Relaxed structures: P63/mmc MgMoN2(0001) on P-3m1 SrMg2Bi2(0001)

6 cells of MgMoN2(0001) on 2 of SrMg2Bi2(0001), with [1-100] along [11-20]; the film is strained by −4.7% and −4.7% in the plane and +2.1% along its normal. The learned potential PET-MAD placed the film on the substrate, for up to three pairs of terminations. DFT then relaxed up to 6 Å on each side of the interface, with the rest of the substrate held and the rest of the film rigid, and the same atoms of each slab alone.

The interface (12 Bi, 42 Mg, 30 Mo, 60 N and 6 Sr atoms), relaxed in r2SCAN+rVV10:
150
Lattice="4.7958 0 0 0 8.3066 0 0 0 64" pbc="T T F"
Mg 2.395 1.388 7.408
Mg 4.793 5.541 7.408
Bi 0 2.771 7.98
Bi 2.398 6.924 7.98
Sr 0.004 0.002 10.109
Sr 2.402 4.156 10.109
Bi 2.398 1.384 12.138
Bi 0 5.538 12.138
Mg 0 2.769 13.099
Mg 2.398 6.922 13.099
Mg 2.398 1.384 15.089
Mg 0 5.538 15.089
Bi 0 2.769 16.05
Bi 2.398 6.922 16.05
Sr 0 0 18.064
Sr 2.398 4.153 18.064
Bi 2.398 1.384 20.077
Bi 0 5.538 20.077
Mg 0 2.769 21.038
Mg 2.398 6.922 21.038
Mg 2.398 1.384 23.028
Mg 0 5.538 23.028
Bi 0 2.769 23.989
Bi 2.398 6.922 23.989
Sr 2.236 4.245 26.032
Sr 0.08 8.225 25.976
Bi 2.577 1.409 27.786
Bi 4.435 5.579 28.104
Mg 3.725 3.008 29.964
Mg 1.342 4.31 30.047
Mg 1.338 6.874 30.031
Mg 3.727 8.178 29.978
Mg 1.33 1.433 30.149
N 0.511 0.023 31.287
N 2.946 1.436 31.337
N 0.509 2.847 31.28
N 2.897 4.204 31.364
N 0.537 5.591 31.404
N 2.894 6.972 31.36
Mo 4.508 1.436 32.642
Mo 4.508 4.214 32.644
Mo 4.508 6.964 32.645
Mo 2.115 0.052 32.66
Mo 2.115 2.819 32.66
Mo 2.122 5.589 32.674
N 0.509 0.054 33.964
N 2.919 1.436 33.972
N 0.509 2.817 33.963
N 2.917 4.196 33.979
N 0.511 5.589 33.979
N 2.917 6.981 33.979
Mg 3.713 0.051 35.329
Mg 1.313 1.435 35.324
Mg 3.714 2.819 35.329
Mg 1.312 4.203 35.327
Mg 3.711 5.588 35.33
Mg 1.312 6.974 35.327
N 2.113 0.051 36.682
N 4.511 1.435 36.682
N 2.113 2.82 36.682
N 4.511 4.204 36.682
N 2.113 5.588 36.682
N 4.511 6.973 36.682
Mo 0.513 0.05 37.998
Mo 2.911 1.435 37.998
Mo 0.513 2.819 37.998
Mo 2.911 4.204 37.998
Mo 0.513 5.588 37.998
Mo 2.911 6.973 37.998
N 2.112 0.05 39.312
N 4.51 1.435 39.312
N 2.112 2.819 39.312
N 4.51 4.204 39.312
N 2.112 5.588 39.312
N 4.51 6.972 39.312
Mg 3.711 0.051 40.677
Mg 1.313 1.435 40.677
Mg 3.711 2.82 40.677
Mg 1.313 4.204 40.677
Mg 3.711 5.588 40.677
Mg 1.313 6.973 40.677
N 0.515 0.051 42.043
N 2.913 1.435 42.043
N 0.515 2.82 42.043
N 2.913 4.204 42.043
N 0.515 5.589 42.043
N 2.913 6.973 42.043
Mo 2.115 0.05 43.358
Mo 4.513 1.434 43.358
Mo 2.115 2.819 43.358
Mo 4.513 4.203 43.358
Mo 2.115 5.587 43.358
Mo 4.513 6.972 43.358
N 0.515 0.05 44.672
N 2.913 1.435 44.672
N 0.515 2.819 44.672
N 2.913 4.204 44.672
N 0.515 5.588 44.672
N 2.913 6.973 44.672
Mg 3.712 0.05 46.038
Mg 1.314 1.435 46.038
Mg 3.712 2.819 46.038
Mg 1.314 4.204 46.038
Mg 3.712 5.588 46.038
Mg 1.314 6.973 46.038
N 2.113 0.051 47.403
N 4.511 1.435 47.403
N 2.113 2.82 47.403
N 4.511 4.204 47.403
N 2.113 5.588 47.403
N 4.511 6.973 47.403
Mo 0.513 0.05 48.719
Mo 2.911 1.435 48.719
Mo 0.513 2.819 48.719
Mo 2.911 4.204 48.719
Mo 0.513 5.588 48.719
Mo 2.911 6.973 48.719
N 2.112 0.05 50.033
N 4.51 1.435 50.033
N 2.112 2.819 50.033
N 4.51 4.204 50.033
N 2.112 5.588 50.033
N 4.51 6.972 50.033
Mg 3.709 0.051 51.407
Mg 1.318 1.436 51.403
Mg 3.709 2.82 51.407
Mg 1.318 4.205 51.403
Mg 3.709 5.589 51.407
Mg 1.318 6.974 51.403
N 0.525 0.05 52.734
N 0.525 2.819 52.734
N 0.525 5.588 52.734
N 2.906 1.434 52.762
N 2.906 4.203 52.762
N 2.906 6.972 52.762
Mo 4.523 1.432 54.041
Mo 4.523 4.201 54.041
Mo 4.523 6.969 54.041
Mo 2.107 0.047 54.09
Mo 2.107 2.816 54.09
Mo 2.107 5.585 54.09
N 0.509 0.049 55.309
N 0.509 2.818 55.309
N 0.509 5.587 55.309
N 2.924 1.433 55.359
N 2.924 4.201 55.359
N 2.924 6.97 55.359
Mg 3.741 0.049 56.61
Mg 3.741 2.818 56.61
Mg 3.741 5.587 56.61

The strained slab of P63/mmc MgMoN2(0001) alone (30 Mg, 30 Mo and 60 N atoms), relaxed in r2SCAN+rVV10:
120
Lattice="4.7958 0 0 0 8.3066 0 0 0 40.32" pbc="T T F"
Mg 1.322 1.434 6.968
Mg 1.322 4.203 6.968
Mg 1.322 6.972 6.968
N 0.511 0.05 8.161
N 2.884 1.435 8.219
N 0.511 2.819 8.161
N 2.884 4.203 8.219
N 0.511 5.588 8.161
N 2.884 6.972 8.219
Mo 4.484 1.435 9.43
Mo 4.484 4.203 9.43
Mo 4.484 6.972 9.43
Mo 2.106 0.05 9.477
Mo 2.106 2.819 9.477
Mo 2.106 5.588 9.477
N 0.487 0.05 10.764
N 2.907 1.435 10.786
N 0.487 2.819 10.764
N 2.907 4.203 10.786
N 0.487 5.588 10.764
N 2.907 6.972 10.786
Mg 3.699 0.05 12.126
Mg 1.295 1.435 12.117
Mg 3.699 2.819 12.126
Mg 1.295 4.203 12.117
Mg 3.699 5.588 12.126
Mg 1.295 6.972 12.117
N 2.097 0.05 13.484
N 4.495 1.435 13.484
N 2.097 2.819 13.484
N 4.495 4.203 13.484
N 2.097 5.588 13.484
N 4.495 6.972 13.484
Mo 0.497 0.05 14.8
Mo 2.895 1.434 14.8
Mo 0.497 2.819 14.8
Mo 2.895 4.203 14.8
Mo 0.497 5.588 14.8
Mo 2.895 6.972 14.8
N 2.096 0.05 16.115
N 4.494 1.434 16.115
N 2.096 2.818 16.115
N 4.494 4.203 16.115
N 2.096 5.587 16.115
N 4.494 6.972 16.115
Mg 3.696 0.05 17.48
Mg 1.298 1.434 17.48
Mg 3.696 2.819 17.48
Mg 1.298 4.203 17.48
Mg 3.696 5.588 17.48
Mg 1.298 6.972 17.48
N 0.499 0.05 18.846
N 2.897 1.435 18.846
N 0.499 2.819 18.846
N 2.897 4.204 18.846
N 0.499 5.588 18.846
N 2.897 6.973 18.846
Mo 2.1 0.049 20.16
Mo 4.498 1.433 20.16
Mo 2.1 2.818 20.16
Mo 4.498 4.202 20.16
Mo 2.1 5.587 20.16
Mo 4.498 6.971 20.16
N 0.5 0.05 21.474
N 2.897 1.434 21.474
N 0.5 2.819 21.474
N 2.897 4.203 21.474
N 0.5 5.587 21.474
N 2.897 6.972 21.474
Mg 3.697 0.05 22.84
Mg 1.299 1.434 22.84
Mg 3.697 2.818 22.84
Mg 1.299 4.203 22.84
Mg 3.697 5.587 22.84
Mg 1.299 6.972 22.84
N 2.097 0.05 24.205
N 4.495 1.435 24.205
N 2.097 2.819 24.205
N 4.495 4.203 24.205
N 2.097 5.588 24.205
N 4.495 6.972 24.205
Mo 0.497 0.05 25.521
Mo 2.895 1.434 25.521
Mo 0.497 2.819 25.521
Mo 2.895 4.203 25.521
Mo 0.497 5.588 25.521
Mo 2.895 6.972 25.521
N 2.096 0.05 26.835
N 4.494 1.434 26.835
N 2.096 2.818 26.835
N 4.494 4.203 26.835
N 2.096 5.587 26.835
N 4.494 6.972 26.835
Mg 3.693 0.051 28.209
Mg 1.302 1.435 28.205
Mg 3.693 2.82 28.209
Mg 1.302 4.204 28.205
Mg 3.693 5.588 28.209
Mg 1.302 6.973 28.205
N 0.509 0.049 29.536
N 0.509 2.818 29.536
N 0.509 5.587 29.536
N 2.891 1.433 29.564
N 2.891 4.202 29.564
N 2.891 6.971 29.564
Mo 4.508 1.431 30.843
Mo 4.508 4.2 30.843
Mo 4.508 6.969 30.843
Mo 2.091 0.047 30.892
Mo 2.091 2.816 30.892
Mo 2.091 5.584 30.892
N 0.494 0.048 32.111
N 0.494 2.817 32.111
N 0.494 5.586 32.111
N 2.908 1.432 32.161
N 2.908 4.201 32.161
N 2.908 6.97 32.161
Mg 3.725 0.048 33.412
Mg 3.725 2.817 33.412
Mg 3.725 5.586 33.412
